Relaxed structures: Ra2ZrSnO6

In Ra2ZrSnO6, a fraction x of the Ra atoms was replaced by Ba. Every composition used one cell of 10 atoms with 2 of these sites, and the atoms and the lattice relaxed.

Ra2ZrSnO6 (Fm-3m), relaxed in HSE06 (our DFT code):
{"group": "Fm-3m", "cell": {"a": 8.39}, "sites": [["O", "24e", 0, 0, 0.251], ["Ra", "8c", 0.25, 0.25, 0.25], ["Sn", "4b", 0, 0, 0.5], ["Zr", "4a", 0, 0, 0]]}

Ra2ZrSnO6 (Fm-3m), relaxed in LDA (our DFT code):
{"group": "Fm-3m", "cell": {"a": 8.309}, "sites": [["O", "24e", 0, 0, 0.2506], ["Ra", "8c", 0.25, 0.25, 0.25], ["Sn", "4b", 0, 0, 0.5], ["Zr", "4a", 0, 0, 0]]}

Ra2ZrSnO6 (Fm-3m), relaxed in MS0 (VASP):
{"group": "Fm-3m", "cell": {"a": 8.416}, "sites": [["O", "24e", 0, 0, 0.251], ["Ra", "8c", 0.25, 0.25, 0.25], ["Sn", "4b", 0, 0, 0.5], ["Zr", "4a", 0, 0, 0]]}

Ra2ZrSnO6 (Fm-3m), relaxed in LAK (VASP):
{"group": "Fm-3m", "cell": {"a": 8.487}, "sites": [["O", "24e", 0, 0, 0.2516], ["Ra", "8c", 0.25, 0.25, 0.25], ["Sn", "4b", 0, 0, 0.5], ["Zr", "4a", 0, 0, 0]]}

Ra2ZrSnO6 (Fm-3m), relaxed in HISS+SOC (our DFT code):
{"group": "Fm-3m", "cell": {"a": 8.354}, "sites": [["O", "24e", 0, 0, 0.2516], ["Ra", "8c", 0.25, 0.25, 0.25], ["Sn", "4b", 0, 0, 0.5], ["Zr", "4a", 0, 0, 0]]}

BaRaZrSnO6 (F-43m), relaxed in PBEsol (VASP):
{"group": "F-43m", "cell": {"a": 8.344}, "sites": [["Ba", "4d", 0.25, 0.25, 0.75], ["O", "24f", 0, 0, 0.2505], ["Ra", "4c", 0.25, 0.25, 0.25], ["Sn", "4b", 0, 0, 0.5], ["Zr", "4a", 0, 0, 0]]}

BaRaZrSnO6 (F-43m), relaxed in r2SCAN (our DFT code):
{"group": "F-43m", "cell": {"a": 8.376}, "sites": [["Ba", "4d", 0.25, 0.25, 0.75], ["O", "24f", 0, 0, 0.2513], ["Ra", "4c", 0.25, 0.25, 0.25], ["Sn", "4b", 0, 0, 0.5], ["Zr", "4a", 0, 0, 0]]}

BaRaZrSnO6 (F-43m), relaxed in LDA (our DFT code):
{"group": "F-43m", "cell": {"a": 8.268}, "sites": [["Ba", "4c", 0.25, 0.25, 0.25], ["O", "24f", 0, 0, 0.2508], ["Ra", "4d", 0.25, 0.25, 0.75], ["Sn", "4b", 0, 0, 0.5], ["Zr", "4a", 0, 0, 0]]}

BaRaZrSnO6 (F-43m), relaxed in MS0 (VASP):
{"group": "F-43m", "cell": {"a": 8.379}, "sites": [["Ba", "4c", 0.25, 0.25, 0.25], ["O", "24f", 0, 0, 0.2511], ["Ra", "4d", 0.25, 0.25, 0.75], ["Sn", "4b", 0, 0, 0.5], ["Zr", "4a", 0, 0, 0]]}

BaRaZrSnO6 (F-43m), relaxed in LAK (VASP):
{"group": "F-43m", "cell": {"a": 8.442}, "sites": [["Ba", "4c", 0.25, 0.25, 0.25], ["O", "24f", 0, 0, 0.2517], ["Ra", "4d", 0.25, 0.25, 0.75], ["Sn", "4b", 0, 0, 0.5], ["Zr", "4a", 0, 0, 0]]}

Ba2ZrSnO6 (Fm-3m), relaxed in LAK (VASP):
{"group": "Fm-3m", "cell": {"a": 8.395}, "sites": [["Ba", "8c", 0.25, 0.25, 0.25], ["O", "24e", 0, 0, 0.2518], ["Sn", "4b", 0, 0, 0.5], ["Zr", "4a", 0, 0, 0]]}

Ba2ZrSnO6 (Fm-3m), relaxed in HISS+SOC (our DFT code):
{"group": "Fm-3m", "cell": {"a": 8.272}, "sites": [["Ba", "8c", 0.25, 0.25, 0.25], ["O", "24e", 0, 0, 0.2518], ["Sn", "4b", 0, 0, 0.5], ["Zr", "4a", 0, 0, 0]]}
